Relaxed structures: Si0.5Ge0.40625Sn0.09375/Si on Si0.875Ge0.125(001)

Each layer is strained to the substrate's lattice, and an alloy is one quasirandom cell.

Bulk Si0.5Ge0.40625Sn0.09375, strained in its (001) plane (Si0.5Ge0.40625Sn0.09375), relaxed in r2SCAN+rVV10:
{"group": "Pm", "cell": {"a": 7.72, "b": 7.72, "c": 11.465, "beta": 90.0}, "sites": [["Ge", "1a", 0.0061, 0, 0.0611], ["Ge", "1a", 0.5116, 0, 0.5588], ["Ge", "1a", 0.7604, 0, 0.1922], ["Ge", "1b", 0.2526, 0.5, 0.1829], ["Ge", "1b", 0.7518, 0.5, 0.682], ["Ge", "2c", 0.0035, 0.2698, 0.4303], ["Ge", "2c", 0.4977, 0.256, 0.4362], ["Ge", "2c", 0.7497, 0.2614, 0.3086], ["Ge", "2c", 0.75, 0.2524, 0.8141], ["Si", "1a", 0.2391, 0, 0.1975], ["Si", "1a", 0.74, 0, 0.6951], ["Si", "1b", 0.0053, 0.5, 0.5641], ["Si", "1b", 0.2474, 0.5, 0.6875], ["Si", "1b", 0.4943, 0.5, 0.565], ["Si", "1b", 0.5047, 0.5, 0.0618], ["Si", "1b", 0.7486, 0.5, 0.1795], ["Si", "1b", 0.9962, 0.5, 0.0625], ["Si", "2c", 0.0007, 0.2563, 0.9403], ["Si", "2c", 0.2482, 0.2728, 0.8219], ["Si", "2c", 0.2506, 0.2529, 0.3098], ["Si", "2c", 0.4983, 0.2698, 0.934], ["Sn", "1a", 0.2607, 0, 0.7031], ["Sn", "1a", 0.4939, 0, 0.0594], ["Sn", "1a", 0.9898, 0, 0.5569]]}

A superlattice of the two layers (22 Ge, 70 Si and 4 Sn atoms), relaxed in r2SCAN:
96
Lattice="7.7202 0 0 0 7.7202 0 0 0 33.4328" pbc="T T T"
Sn 3.836 0 0.741
Si 0.006 3.86 0.717
Si 3.876 3.86 0.658
Ge 0.042 0 0.757
Si 5.775 3.86 2.022
Ge 1.969 3.86 2.11
Si 1.851 0 2.295
Ge 5.882 0 2.263
Si 1.942 1.956 3.573
Ge 5.789 2.04 3.551
Ge 5.789 5.68 3.551
Si 1.942 5.764 3.573
Ge 3.847 1.982 5.022
Ge 0.029 2.092 4.951
Ge 0.029 5.629 4.951
Ge 3.847 5.738 5.022
Ge 3.951 0 6.426
Sn 7.64 0 6.402
Si 0.045 3.86 6.494
Si 3.817 3.86 6.499
Ge 5.803 3.86 7.838
Si 1.914 3.86 7.902
Si 5.71 0 7.993
Sn 2.013 0 8.088
Ge 5.784 1.953 9.355
Si 1.921 2.114 9.448
Si 1.921 5.606 9.448
Ge 5.784 5.767 9.355
Si 3.847 2.1 10.745
Si 3.847 5.621 10.745
Si 0.002 1.986 10.792
Si 0.002 5.734 10.792
Sn 3.799 0 12.15
Ge 0.047 0 12.154
Si 3.899 3.86 12.246
Si 7.674 3.86 12.205
Ge 5.87 0 13.641
Ge 1.914 3.86 13.602
Si 5.799 3.86 13.603
Si 1.83 0 13.724
Si 1.898 1.932 15.032
Ge 5.807 1.966 15.037
Si 1.898 5.788 15.032
Ge 5.807 5.755 15.037
Ge 3.823 1.93 16.439
Ge 3.823 5.79 16.439
Ge 0.023 1.954 16.487
Ge 0.023 5.766 16.487
Si 3.849 0 17.844
Si 3.841 3.86 17.846
Si 0.002 0 17.857
Si 0.006 3.86 17.9
Si 1.929 0 19.208
Si 5.783 0 19.193
Si 1.937 3.86 19.228
Si 5.773 3.86 19.202
Si 1.932 1.926 20.568
Si 5.783 1.928 20.554
Si 1.932 5.794 20.568
Si 5.783 5.792 20.554
Si 3.861 1.927 21.915
Si 7.715 1.93 21.91
Si 3.861 5.793 21.915
Si 7.715 5.79 21.91
Si 3.862 0 23.264
Si 7.717 0 23.264
Si 3.862 3.86 23.265
Si 7.718 3.86 23.266
Si 1.933 0 24.613
Si 5.787 0 24.615
Si 1.932 3.86 24.618
Si 5.789 3.86 24.621
Si 1.937 1.926 25.969
Si 5.787 1.925 25.969
Si 1.937 5.794 25.969
Si 5.787 5.795 25.969
Si 0.001 1.92 27.31
Si 3.864 1.928 27.332
Si 0.001 5.8 27.31
Si 3.864 5.792 27.332
Si 0 3.86 28.633
Si 0.004 0 28.68
Si 3.865 0 28.694
Si 3.868 3.86 28.685
Si 1.928 0 30.043
Si 5.802 0 30.047
Si 1.906 3.86 29.996
Si 5.824 3.86 30.014
Si 5.823 1.944 31.387
Si 1.912 1.952 31.37
Si 1.912 5.768 31.37
Si 5.823 5.776 31.387
Si 3.861 2.027 32.668
Si 3.861 5.693 32.668
Si 0.017 1.95 32.779
Si 0.017 5.77 32.779
